Relaxed structures from a DFT study of these cases:
- a 2-atom Ru cluster on bare ZrN(100)
- a single Ru adatom on bare ZrN(100)
- a 3-atom Ru cluster on bare ZrN(100)
- a 4-atom Ru cluster on bare ZrN(100)
- a 5-atom Ru cluster on bare ZrN(100)
- a 6-atom Ru cluster on bare ZrN(100)

They can include metastable forms and reference structures, such as a clean host or a free molecule. Learned potentials proposed many of the starting structures, and made any amorphous part.

A slab (N52Ru5Zr52, net moment 1.7 μB), relaxed in RPBE with the first 52 atoms held:
109
Lattice="11.6696 0 0 0 11.6696 0 0 0 25.4" pbc="T T F"
N 0 0 2
Zr 2.244 0.449 2
N 4.488 0.898 2
Zr 6.732 1.346 2
N 8.977 1.795 2
Zr 11.221 2.244 2
N 1.795 2.693 2
Zr 4.04 3.142 2
N 6.284 3.591 2
Zr 8.528 4.04 2
N 10.772 4.488 2
Zr 1.346 4.937 2
N 3.591 5.386 2
Zr 5.835 5.835 2
N 8.079 6.284 2
Zr 10.323 6.732 2
N 0.898 7.181 2
Zr 3.142 7.63 2
N 5.386 8.079 2
Zr 7.63 8.528 2
N 9.874 8.977 2
Zr 0.449 9.425 2
N 2.693 9.874 2
Zr 4.937 10.323 2
N 7.181 10.772 2
Zr 9.425 11.221 2
Zr 0 0 4.289
N 2.244 0.449 4.289
Zr 4.488 0.898 4.289
N 6.732 1.346 4.289
Zr 8.977 1.795 4.289
N 11.221 2.244 4.289
Zr 1.795 2.693 4.289
N 4.04 3.142 4.289
Zr 6.284 3.591 4.289
N 8.528 4.04 4.289
Zr 10.772 4.488 4.289
N 1.346 4.937 4.289
Zr 3.591 5.386 4.289
N 5.835 5.835 4.289
Zr 8.079 6.284 4.289
N 10.323 6.732 4.289
Zr 0.898 7.181 4.289
N 3.142 7.63 4.289
Zr 5.386 8.079 4.289
N 7.63 8.528 4.289
Zr 9.874 8.977 4.289
N 0.449 9.425 4.289
Zr 2.693 9.874 4.289
N 4.937 10.323 4.289
Zr 7.181 10.772 4.289
N 9.425 11.221 4.289
Zr 2.248 0.448 6.605
Zr 6.728 1.353 6.6
N 8.979 1.803 6.647
Zr 11.227 2.249 6.6
Zr 4.04 3.134 6.629
Zr 8.528 4.043 6.605
Zr 1.339 4.937 6.629
N 3.591 5.386 6.588
Zr 5.843 5.835 6.629
Zr 10.322 6.729 6.605
Zr 3.142 7.638 6.629
Zr 7.624 8.524 6.6
N 9.872 8.969 6.646
Zr 0.453 9.419 6.6
Zr 4.933 10.324 6.605
N 7.174 10.774 6.646
Zr 9.425 11.221 6.633
N 0.008 11.668 6.646
N 4.49 0.892 6.707
N 1.793 2.685 6.69
N 6.292 3.588 6.69
N 10.767 4.487 6.707
N 8.084 6.285 6.707
N 0.89 7.184 6.69
N 5.388 8.087 6.69
N 2.691 9.88 6.707
Zr 8.99 1.772 8.832
N 4.049 3.1 8.774
N 1.305 4.927 8.774
N 5.877 5.845 8.774
N 3.132 7.672 8.774
Zr 9.861 9 8.832
Zr 7.205 10.786 8.832
Zr 11.646 11.656 8.832
Zr 3.591 5.386 8.871
N 2.232 0.432 8.965
Zr 4.494 0.905 8.961
N 6.751 1.346 8.96
N 11.22 2.225 8.96
Zr 1.776 2.661 9.012
Zr 6.315 3.571 9.012
N 8.545 4.027 8.965
Zr 10.779 4.483 8.961
Zr 8.072 6.289 8.961
N 10.306 6.745 8.965
Zr 0.866 7.201 9.012
Zr 5.405 8.111 9.012
N 7.631 8.547 8.96
N 0.43 9.427 8.959
Zr 2.688 9.867 8.961
N 4.949 10.34 8.965
N 9.425 11.221 9.027
Ru 3.972 3.524 10.778
Ru 1.728 5.005 10.777
Ru 5.453 5.768 10.777
Ru 3.209 7.248 10.777
Ru 3.59 5.386 12.428

A slab (N52Ru5Zr52, net moment 0.9 μB), relaxed in PBEsol with the first 52 atoms held:
109
Lattice="11.6696 0 0 0 11.6696 0 0 0 25.4" pbc="T T F"
N 0 0 2
Zr 2.244 0.449 2
N 4.488 0.898 2
Zr 6.732 1.346 2
N 8.977 1.795 2
Zr 11.221 2.244 2
N 1.795 2.693 2
Zr 4.04 3.142 2
N 6.284 3.591 2
Zr 8.528 4.04 2
N 10.772 4.488 2
Zr 1.346 4.937 2
N 3.591 5.386 2
Zr 5.835 5.835 2
N 8.079 6.284 2
Zr 10.323 6.732 2
N 0.898 7.181 2
Zr 3.142 7.63 2
N 5.386 8.079 2
Zr 7.63 8.528 2
N 9.874 8.977 2
Zr 0.449 9.425 2
N 2.693 9.874 2
Zr 4.937 10.323 2
N 7.181 10.772 2
Zr 9.425 11.221 2
Zr 0 0 4.289
N 2.244 0.449 4.289
Zr 4.488 0.898 4.289
N 6.732 1.346 4.289
Zr 8.977 1.795 4.289
N 11.221 2.244 4.289
Zr 1.795 2.693 4.289
N 4.04 3.142 4.289
Zr 6.284 3.591 4.289
N 8.528 4.04 4.289
Zr 10.772 4.488 4.289
N 1.346 4.937 4.289
Zr 3.591 5.386 4.289
N 5.835 5.835 4.289
Zr 8.079 6.284 4.289
N 10.323 6.732 4.289
Zr 0.898 7.181 4.289
N 3.142 7.63 4.289
Zr 5.386 8.079 4.289
N 7.63 8.528 4.289
Zr 9.874 8.977 4.289
N 0.449 9.425 4.289
Zr 2.693 9.874 4.289
N 4.937 10.323 4.289
Zr 7.181 10.772 4.289
N 9.425 11.221 4.289
Zr 2.248 0.448 6.548
Zr 6.728 1.351 6.545
Zr 11.226 2.249 6.545
Zr 8.529 4.044 6.548
N 3.591 5.386 6.518
Zr 10.322 6.728 6.548
Zr 7.625 8.523 6.545
Zr 0.453 9.421 6.545
Zr 4.933 10.324 6.549
N 4.49 0.892 6.637
N 8.978 1.801 6.589
N 1.791 2.683 6.625
Zr 4.04 3.132 6.574
N 6.293 3.586 6.625
N 10.766 4.487 6.637
Zr 1.337 4.937 6.574
Zr 5.845 5.835 6.574
N 8.085 6.285 6.637
N 0.888 7.186 6.625
Zr 3.141 7.64 6.574
N 5.391 8.089 6.625
N 9.873 8.971 6.589
N 2.692 9.88 6.637
N 7.176 10.773 6.589
Zr 9.425 11.221 6.558
N 0.005 11.668 6.589
Zr 8.989 1.776 8.732
N 4.049 3.098 8.685
N 1.303 4.928 8.685
Zr 3.591 5.386 8.741
N 5.879 5.845 8.685
N 3.132 7.674 8.685
Zr 9.861 8.996 8.732
Zr 7.2 10.785 8.732
Zr 11.651 11.657 8.732
Zr 4.493 0.903 8.839
N 6.753 1.347 8.848
N 11.221 2.223 8.848
Zr 10.777 4.484 8.839
Zr 8.074 6.288 8.839
N 7.63 8.549 8.848
N 0.428 9.425 8.848
Zr 2.688 9.869 8.839
N 2.229 0.433 8.852
Zr 1.774 2.659 8.883
Zr 6.318 3.569 8.883
N 8.543 4.024 8.852
N 10.308 6.747 8.852
Zr 0.864 7.203 8.883
Zr 5.408 8.113 8.883
N 4.952 10.338 8.852
N 9.425 11.221 8.892
Ru 3.964 3.561 10.631
Ru 1.765 5.012 10.631
Ru 5.416 5.76 10.631
Ru 3.217 7.212 10.631
Ru 3.59 5.386 12.239

A slab (N52Ru6Zr52, net moment 1.8 μB), relaxed in r2SCAN+rVV10 with the first 52 atoms held:
110
Lattice="11.6696 0 0 0 11.6696 0 0 0 25.4" pbc="T T F"
N 0 0 2
Zr 2.244 0.449 2
N 4.488 0.898 2
Zr 6.732 1.346 2
N 8.977 1.795 2
Zr 11.221 2.244 2
N 1.795 2.693 2
Zr 4.04 3.142 2
N 6.284 3.591 2
Zr 8.528 4.04 2
N 10.772 4.488 2
Zr 1.346 4.937 2
N 3.591 5.386 2
Zr 5.835 5.835 2
N 8.079 6.284 2
Zr 10.323 6.732 2
N 0.898 7.181 2
Zr 3.142 7.63 2
N 5.386 8.079 2
Zr 7.63 8.528 2
N 9.874 8.977 2
Zr 0.449 9.425 2
N 2.693 9.874 2
Zr 4.937 10.323 2
N 7.181 10.772 2
Zr 9.425 11.221 2
Zr 0 0 4.289
N 2.244 0.449 4.289
Zr 4.488 0.898 4.289
N 6.732 1.346 4.289
Zr 8.977 1.795 4.289
N 11.221 2.244 4.289
Zr 1.795 2.693 4.289
N 4.04 3.142 4.289
Zr 6.284 3.591 4.289
N 8.528 4.04 4.289
Zr 10.772 4.488 4.289
N 1.346 4.937 4.289
Zr 3.591 5.386 4.289
N 5.835 5.835 4.289
Zr 8.079 6.284 4.289
N 10.323 6.732 4.289
Zr 0.898 7.181 4.289
N 3.142 7.63 4.289
Zr 5.386 8.079 4.289
N 7.63 8.528 4.289
Zr 9.874 8.977 4.289
N 0.449 9.425 4.289
Zr 2.693 9.874 4.289
N 4.937 10.323 4.289
Zr 7.181 10.772 4.289
N 9.425 11.221 4.289
Zr 2.236 0.467 6.538
Zr 3.138 7.603 6.55
Zr 4.95 10.329 6.543
N 4.488 0.891 6.636
Zr 6.731 1.353 6.594
Zr 11.217 2.243 6.583
N 1.793 2.684 6.636
Zr 4.043 3.149 6.584
N 6.285 3.598 6.65
Zr 8.521 4.033 6.551
N 10.765 4.485 6.635
Zr 1.349 4.932 6.593
Zr 5.821 5.825 6.56
Zr 10.338 6.732 6.579
N 0.905 7.19 6.642
N 5.386 8.077 6.638
Zr 7.643 8.537 6.566
Zr 0.438 9.43 6.557
N 2.698 9.871 6.635
Zr 9.429 11.223 6.569
N 11.668 -0.001 6.684
N 8.971 1.793 6.682
N 3.592 5.388 6.701
N 8.074 6.286 6.664
N 9.878 8.983 6.662
N 7.187 10.773 6.657
N 6.758 1.321 8.722
N 11.157 2.232 8.723
N 4.029 3.159 8.718
N 1.357 4.944 8.727
N 10.306 6.739 8.69
N 2.265 0.401 8.786
N 8.504 4.058 8.801
Zr 5.391 8.09 8.778
Zr 2.71 9.87 8.765
Zr 0.005 0.026 8.934
Zr 4.492 0.844 8.928
Zr 6.313 3.636 8.946
Zr 10.712 4.463 8.943
N 5.848 5.852 8.894
Zr 8.076 6.317 8.865
Zr 0.922 7.249 8.941
N 3.155 7.648 8.867
N 7.638 8.534 8.915
Zr 9.885 8.977 8.889
N 0.474 9.478 8.867
N 4.925 10.304 8.872
Zr 7.176 10.738 8.856
N 9.428 11.2 8.867
Zr 8.957 1.766 8.961
Zr 1.803 2.621 8.975
Zr 3.579 5.399 9.015
Ru 6.393 1.625 10.638
Ru 10.602 6.651 10.629
Ru 11.591 2.432 10.664
Ru 4.165 2.899 10.686
Ru 0.996 5.12 10.687
Ru 2.075 3.313 11.76

A slab (N52Ru6Zr52, net moment 0.9 μB), relaxed in r2SCAN+rVV10 with the first 52 atoms held:
110
Lattice="11.6696 0 0 0 11.6696 0 0 0 25.4" pbc="T T F"
N 0 0 2
Zr 2.244 0.449 2
N 4.488 0.898 2
Zr 6.732 1.346 2
N 8.977 1.795 2
Zr 11.221 2.244 2
N 1.795 2.693 2
Zr 4.04 3.142 2
N 6.284 3.591 2
Zr 8.528 4.04 2
N 10.772 4.488 2
Zr 1.346 4.937 2
N 3.591 5.386 2
Zr 5.835 5.835 2
N 8.079 6.284 2
Zr 10.323 6.732 2
N 0.898 7.181 2
Zr 3.142 7.63 2
N 5.386 8.079 2
Zr 7.63 8.528 2
N 9.874 8.977 2
Zr 0.449 9.425 2
N 2.693 9.874 2
Zr 4.937 10.323 2
N 7.181 10.772 2
Zr 9.425 11.221 2
Zr 0 0 4.289
N 2.244 0.449 4.289
Zr 4.488 0.898 4.289
N 6.732 1.346 4.289
Zr 8.977 1.795 4.289
N 11.221 2.244 4.289
Zr 1.795 2.693 4.289
N 4.04 3.142 4.289
Zr 6.284 3.591 4.289
N 8.528 4.04 4.289
Zr 10.772 4.488 4.289
N 1.346 4.937 4.289
Zr 3.591 5.386 4.289
N 5.835 5.835 4.289
Zr 8.079 6.284 4.289
N 10.323 6.732 4.289
Zr 0.898 7.181 4.289
N 3.142 7.63 4.289
Zr 5.386 8.079 4.289
N 7.63 8.528 4.289
Zr 9.874 8.977 4.289
N 0.449 9.425 4.289
Zr 2.693 9.874 4.289
N 4.937 10.323 4.289
Zr 7.181 10.772 4.289
N 9.425 11.221 4.289
Zr 2.227 0.428 6.541
Zr 4.057 3.163 6.541
N 4.495 0.896 6.558
Zr 6.754 1.351 6.585
Zr 11.199 2.239 6.585
N 1.788 2.695 6.558
Zr 8.527 4.033 6.575
Zr 1.349 4.946 6.573
Zr 5.83 5.834 6.566
N 8.075 6.282 6.624
Zr 10.327 6.729 6.584
Zr 3.142 7.63 6.575
Zr 7.626 8.531 6.584
N 9.878 8.978 6.624
Zr 0.453 9.427 6.566
Zr 4.934 10.314 6.573
Zr 9.426 11.227 6.575
N 8.977 1.795 6.694
N 6.299 3.598 6.664
N 10.769 4.487 6.667
N 3.59 5.402 6.662
N 0.899 7.187 6.668
N 5.385 8.073 6.668
N 2.694 9.859 6.662
N 7.185 10.773 6.667
N 11.654 11.662 6.664
N 2.226 0.422 8.707
N 4.057 3.169 8.707
N 1.319 4.959 8.748
N 4.964 10.301 8.748
Zr 4.503 0.894 8.797
N 6.778 1.33 8.764
N 11.175 2.261 8.764
Zr 1.781 2.697 8.797
Zr 8.086 6.316 8.79
Zr 9.867 8.944 8.79
N 8.533 4.059 8.876
Zr 10.741 4.524 8.896
Zr 3.584 5.411 8.949
N 5.83 5.84 8.909
N 10.319 6.727 8.931
Zr 0.884 7.177 8.87
N 3.142 7.63 8.852
Zr 5.4 8.084 8.87
N 7.635 8.533 8.932
N 0.454 9.42 8.908
Zr 2.699 9.85 8.949
Zr 7.212 10.737 8.896
N 9.42 11.201 8.876
Zr 8.977 1.795 8.965
Zr 6.311 3.612 8.952
Zr 11.642 11.649 8.952
Ru 2.471 0.783 10.711
Ru 6.112 1.542 10.663
Ru 0.171 2.049 10.663
Ru 3.812 2.808 10.711
Ru 1.741 4.438 10.659
Ru 4.543 10.823 10.659

A slab (N52Ru6Zr52, net moment 3.2 μB), relaxed in r2SCAN+rVV10 with the first 52 atoms held:
110
Lattice="11.6696 0 0 0 11.6696 0 0 0 25.4" pbc="T T F"
N 0 0 2
Zr 2.244 0.449 2
N 4.488 0.898 2
Zr 6.732 1.346 2
N 8.977 1.795 2
Zr 11.221 2.244 2
N 1.795 2.693 2
Zr 4.04 3.142 2
N 6.284 3.591 2
Zr 8.528 4.04 2
N 10.772 4.488 2
Zr 1.346 4.937 2
N 3.591 5.386 2
Zr 5.835 5.835 2
N 8.079 6.284 2
Zr 10.323 6.732 2
N 0.898 7.181 2
Zr 3.142 7.63 2
N 5.386 8.079 2
Zr 7.63 8.528 2
N 9.874 8.977 2
Zr 0.449 9.425 2
N 2.693 9.874 2
Zr 4.937 10.323 2
N 7.181 10.772 2
Zr 9.425 11.221 2
Zr 0 0 4.289
N 2.244 0.449 4.289
Zr 4.488 0.898 4.289
N 6.732 1.346 4.289
Zr 8.977 1.795 4.289
N 11.221 2.244 4.289
Zr 1.795 2.693 4.289
N 4.04 3.142 4.289
Zr 6.284 3.591 4.289
N 8.528 4.04 4.289
Zr 10.772 4.488 4.289
N 1.346 4.937 4.289
Zr 3.591 5.386 4.289
N 5.835 5.835 4.289
Zr 8.079 6.284 4.289
N 10.323 6.732 4.289
Zr 0.898 7.181 4.289
N 3.142 7.63 4.289
Zr 5.386 8.079 4.289
N 7.63 8.528 4.289
Zr 9.874 8.977 4.289
N 0.449 9.425 4.289
Zr 2.693 9.874 4.289
N 4.937 10.323 4.289
Zr 7.181 10.772 4.289
N 9.425 11.221 4.289
N 0.003 0.002 6.565
Zr 2.26 0.449 6.597
Zr 6.729 1.337 6.6
N 8.972 1.804 6.627
Zr 11.231 2.253 6.578
Zr 4.038 3.126 6.57
Zr 8.532 4.036 6.551
Zr 1.347 4.934 6.563
N 3.583 5.382 6.629
Zr 5.832 5.826 6.586
N 8.085 6.282 6.634
Zr 10.331 6.736 6.563
Zr 3.131 7.635 6.561
N 5.386 8.084 6.627
Zr 7.64 8.534 6.553
Zr 0.447 9.422 6.584
Zr 4.935 10.335 6.566
Zr 9.411 11.22 6.575
N 4.492 0.896 6.693
N 1.804 2.701 6.662
N 6.285 3.584 6.667
N 10.773 4.499 6.674
N 0.899 7.176 6.676
N 9.873 8.967 6.662
N 2.697 9.87 6.668
N 7.171 10.761 6.655
N 2.297 0.457 8.728
N 11.213 2.292 8.703
N 0.452 9.391 8.707
N 9.402 11.195 8.711
Zr 11.666 0.003 8.827
N 6.698 1.377 8.761
N 8.53 4.067 8.834
Zr 3.604 5.4 8.784
Zr 8.063 6.277 8.784
Zr 5.385 8.04 8.777
N 4.929 10.286 8.848
Zr 8.966 1.853 8.932
N 4.039 3.154 8.867
Zr 6.275 3.615 8.864
Zr 10.782 4.495 8.897
N 1.365 4.957 8.882
N 10.307 6.713 8.882
Zr 0.898 7.194 8.901
N 3.15 7.633 8.887
N 7.625 8.512 8.883
Zr 4.485 0.894 8.989
Zr 1.803 2.715 8.971
N 5.838 5.826 8.955
Zr 9.876 8.943 8.959
Zr 2.704 9.851 8.956
Zr 7.174 10.743 8.957
Ru 1.804 0.372 10.706
Ru 7.234 0.992 10.658
Ru 11.314 1.884 10.7
Ru 0.252 9.828 10.685
Ru 9.665 11.441 10.734
Ru 11.559 11.658 12.301

A slab (N52Ru6Zr52, net moment 0.4 μB), relaxed in RPBE with the first 52 atoms held:
110
Lattice="11.6696 0 0 0 11.6696 0 0 0 25.4" pbc="T T F"
N 0 0 2
Zr 2.244 0.449 2
N 4.488 0.898 2
Zr 6.732 1.346 2
N 8.977 1.795 2
Zr 11.221 2.244 2
N 1.795 2.693 2
Zr 4.04 3.142 2
N 6.284 3.591 2
Zr 8.528 4.04 2
N 10.772 4.488 2
Zr 1.346 4.937 2
N 3.591 5.386 2
Zr 5.835 5.835 2
N 8.079 6.284 2
Zr 10.323 6.732 2
N 0.898 7.181 2
Zr 3.142 7.63 2
N 5.386 8.079 2
Zr 7.63 8.528 2
N 9.874 8.977 2
Zr 0.449 9.425 2
N 2.693 9.874 2
Zr 4.937 10.323 2
N 7.181 10.772 2
Zr 9.425 11.221 2
Zr 0 0 4.289
N 2.244 0.449 4.289
Zr 4.488 0.898 4.289
N 6.732 1.346 4.289
Zr 8.977 1.795 4.289
N 11.221 2.244 4.289
Zr 1.795 2.693 4.289
N 4.04 3.142 4.289
Zr 6.284 3.591 4.289
N 8.528 4.04 4.289
Zr 10.772 4.488 4.289
N 1.346 4.937 4.289
Zr 3.591 5.386 4.289
N 5.835 5.835 4.289
Zr 8.079 6.284 4.289
N 10.323 6.732 4.289
Zr 0.898 7.181 4.289
N 3.142 7.63 4.289
Zr 5.386 8.079 4.289
N 7.63 8.528 4.289
Zr 9.874 8.977 4.289
N 0.449 9.425 4.289
Zr 2.693 9.874 4.289
N 4.937 10.323 4.289
Zr 7.181 10.772 4.289
N 9.425 11.221 4.289
Zr 2.239 0.467 6.572
Zr 6.729 1.353 6.641
Zr 11.222 2.244 6.625
Zr 4.042 3.146 6.625
Zr 8.52 4.034 6.585
Zr 1.348 4.932 6.634
Zr 5.822 5.828 6.596
Zr 10.337 6.732 6.621
Zr 3.139 7.608 6.583
N 5.384 8.077 6.649
Zr 7.64 8.536 6.61
Zr 0.439 9.428 6.591
Zr 4.948 10.328 6.58
Zr 9.428 11.221 6.603
N 0 -0.001 6.709
N 4.489 0.893 6.67
N 8.971 1.793 6.707
N 1.795 2.684 6.671
N 6.284 3.596 6.685
N 10.765 4.486 6.672
N 3.592 5.386 6.728
N 8.076 6.285 6.682
N 0.903 7.187 6.67
N 9.879 8.981 6.683
N 2.697 9.873 6.653
N 7.185 10.776 6.672
N 6.758 1.317 8.819
N 11.162 2.235 8.788
N 4.027 3.159 8.794
N 1.35 4.946 8.798
N 10.305 6.737 8.769
Zr 5.392 8.092 8.823
Zr 2.711 9.867 8.809
N 2.265 0.4 8.851
N 8.501 4.058 8.871
Zr 8.062 6.323 8.901
N 3.157 7.651 8.947
Zr 9.88 8.985 8.934
N 0.475 9.478 8.942
Zr 7.178 10.725 8.889
N 9.423 11.198 8.95
Zr 0.003 0.015 8.982
Zr 4.489 0.837 8.989
Zr 8.966 1.767 8.999
Zr 6.313 3.642 9.005
Zr 10.704 4.463 9.007
Zr 3.593 5.419 9.05
N 5.848 5.852 8.978
Zr 0.931 7.255 8.992
N 7.637 8.534 9.005
N 4.924 10.304 8.953
Zr 1.807 2.619 9.052
Ru 11.562 2.382 10.744
Ru 10.628 6.657 10.72
Ru 6.365 1.636 10.754
Ru 4.132 2.902 10.785
Ru 1.028 5.093 10.778
Ru 2.035 3.255 11.896

A slab (N52Ru6Zr52), relaxed in PBEsol with the first 52 atoms held:
110
Lattice="11.6696 0 0 0 11.6696 0 0 0 25.4" pbc="T T F"
N 0 0 2
Zr 2.244 0.449 2
N 4.488 0.898 2
Zr 6.732 1.346 2
N 8.977 1.795 2
Zr 11.221 2.244 2
N 1.795 2.693 2
Zr 4.04 3.142 2
N 6.284 3.591 2
Zr 8.528 4.04 2
N 10.772 4.488 2
Zr 1.346 4.937 2
N 3.591 5.386 2
Zr 5.835 5.835 2
N 8.079 6.284 2
Zr 10.323 6.732 2
N 0.898 7.181 2
Zr 3.142 7.63 2
N 5.386 8.079 2
Zr 7.63 8.528 2
N 9.874 8.977 2
Zr 0.449 9.425 2
N 2.693 9.874 2
Zr 4.937 10.323 2
N 7.181 10.772 2
Zr 9.425 11.221 2
Zr 0 0 4.289
N 2.244 0.449 4.289
Zr 4.488 0.898 4.289
N 6.732 1.346 4.289
Zr 8.977 1.795 4.289
N 11.221 2.244 4.289
Zr 1.795 2.693 4.289
N 4.04 3.142 4.289
Zr 6.284 3.591 4.289
N 8.528 4.04 4.289
Zr 10.772 4.488 4.289
N 1.346 4.937 4.289
Zr 3.591 5.386 4.289
N 5.835 5.835 4.289
Zr 8.079 6.284 4.289
N 10.323 6.732 4.289
Zr 0.898 7.181 4.289
N 3.142 7.63 4.289
Zr 5.386 8.079 4.289
N 7.63 8.528 4.289
Zr 9.874 8.977 4.289
N 0.449 9.425 4.289
Zr 2.693 9.874 4.289
N 4.937 10.323 4.289
Zr 7.181 10.772 4.289
N 9.425 11.221 4.289
Zr 2.238 0.465 6.518
Zr 8.519 4.034 6.528
Zr 5.823 5.83 6.545
Zr 3.142 7.61 6.532
Zr 0.44 9.428 6.536
Zr 4.949 10.326 6.526
Zr 9.427 11.22 6.549
N 4.49 0.891 6.604
Zr 6.728 1.351 6.586
N 8.971 1.793 6.636
Zr 11.224 2.244 6.569
N 1.795 2.684 6.605
Zr 4.042 3.147 6.564
N 6.285 3.596 6.618
N 10.764 4.487 6.606
Zr 1.349 4.932 6.575
N 8.076 6.287 6.612
Zr 10.335 6.735 6.569
N 0.903 7.189 6.605
N 5.386 8.079 6.59
Zr 7.639 8.537 6.551
N 9.878 8.981 6.613
N 2.698 9.873 6.591
N 7.184 10.775 6.607
N 0 11.668 6.639
N 3.592 5.387 6.657
N 6.76 1.315 8.738
N 11.159 2.227 8.702
N 4.021 3.161 8.695
N 1.357 4.957 8.707
N 10.299 6.744 8.694
Zr 5.392 8.094 8.726
Zr 2.71 9.868 8.715
Zr 0.004 0.005 8.847
N 2.264 0.394 8.762
N 8.498 4.063 8.776
Zr 8.06 6.321 8.783
N 3.16 7.654 8.839
Zr 9.875 8.993 8.806
N 0.474 9.479 8.832
N 4.925 10.301 8.839
Zr 7.183 10.728 8.779
N 9.421 11.201 8.848
Zr 4.482 0.822 8.86
Zr 8.968 1.766 8.86
Zr 1.811 2.605 8.917
Zr 6.323 3.654 8.874
Zr 10.69 4.456 8.874
Zr 3.598 5.426 8.906
N 5.851 5.857 8.859
Zr 0.938 7.271 8.861
N 7.639 8.534 8.886
Ru 6.311 1.665 10.607
Ru 11.579 2.458 10.592
Ru 4.166 2.9 10.627
Ru 1.011 5.108 10.627
Ru 10.697 6.604 10.584
Ru 2.074 3.291 11.62

A slab (N52Ru6Zr52, net moment 1.9 μB), relaxed in RPBE with the first 52 atoms held:
110
Lattice="11.6696 0 0 0 11.6696 0 0 0 25.4" pbc="T T F"
N 0 0 2
Zr 2.244 0.449 2
N 4.488 0.898 2
Zr 6.732 1.346 2
N 8.977 1.795 2
Zr 11.221 2.244 2
N 1.795 2.693 2
Zr 4.04 3.142 2
N 6.284 3.591 2
Zr 8.528 4.04 2
N 10.772 4.488 2
Zr 1.346 4.937 2
N 3.591 5.386 2
Zr 5.835 5.835 2
N 8.079 6.284 2
Zr 10.323 6.732 2
N 0.898 7.181 2
Zr 3.142 7.63 2
N 5.386 8.079 2
Zr 7.63 8.528 2
N 9.874 8.977 2
Zr 0.449 9.425 2
N 2.693 9.874 2
Zr 4.937 10.323 2
N 7.181 10.772 2
Zr 9.425 11.221 2
Zr 0 0 4.289
N 2.244 0.449 4.289
Zr 4.488 0.898 4.289
N 6.732 1.346 4.289
Zr 8.977 1.795 4.289
N 11.221 2.244 4.289
Zr 1.795 2.693 4.289
N 4.04 3.142 4.289
Zr 6.284 3.591 4.289
N 8.528 4.04 4.289
Zr 10.772 4.488 4.289
N 1.346 4.937 4.289
Zr 3.591 5.386 4.289
N 5.835 5.835 4.289
Zr 8.079 6.284 4.289
N 10.323 6.732 4.289
Zr 0.898 7.181 4.289
N 3.142 7.63 4.289
Zr 5.386 8.079 4.289
N 7.63 8.528 4.289
Zr 9.874 8.977 4.289
N 0.449 9.425 4.289
Zr 2.693 9.874 4.289
N 4.937 10.323 4.289
Zr 7.181 10.772 4.289
N 9.425 11.221 4.289
N 0.003 0.002 6.597
Zr 2.258 0.449 6.636
Zr 6.731 1.337 6.644
Zr 11.23 2.253 6.619
Zr 4.04 3.129 6.608
Zr 8.531 4.037 6.588
Zr 1.349 4.936 6.599
N 3.584 5.383 6.65
Zr 5.831 5.827 6.627
Zr 10.33 6.736 6.599
Zr 3.132 7.634 6.599
N 5.386 8.083 6.647
Zr 7.638 8.532 6.589
Zr 0.446 9.422 6.625
Zr 4.938 10.332 6.602
Zr 9.413 11.221 6.616
N 4.492 0.895 6.722
N 8.973 1.803 6.66
N 1.804 2.7 6.694
N 6.286 3.584 6.689
N 10.773 4.497 6.7
N 8.084 6.281 6.655
N 0.899 7.178 6.703
N 9.872 8.969 6.693
N 2.697 9.871 6.7
N 7.173 10.764 6.687
N 2.297 0.457 8.795
N 6.696 1.381 8.843
N 11.213 2.295 8.773
Zr 3.604 5.401 8.834
Zr 8.063 6.278 8.832
Zr 5.386 8.04 8.826
N 0.451 9.393 8.777
N 9.405 11.198 8.786
Zr 0.001 0.004 8.881
N 4.039 3.159 8.949
Zr 6.273 3.622 8.91
N 8.528 4.07 8.911
Zr 10.781 4.498 8.947
N 4.929 10.284 8.919
Zr 4.484 0.89 9.037
Zr 8.963 1.854 8.988
Zr 1.806 2.72 9.022
N 1.366 4.956 8.961
N 5.837 5.83 9.036
N 10.305 6.714 8.96
Zr 0.898 7.191 8.953
N 3.152 7.631 8.97
N 7.625 8.511 8.963
Zr 9.872 8.937 9.012
Zr 2.71 9.848 9.008
Zr 7.172 10.74 9.015
Ru 1.809 0.376 10.799
Ru 7.223 0.995 10.759
Ru 11.318 1.886 10.8
Ru 0.244 9.819 10.783
Ru 9.667 11.458 10.831
Ru 11.569 11.644 12.444
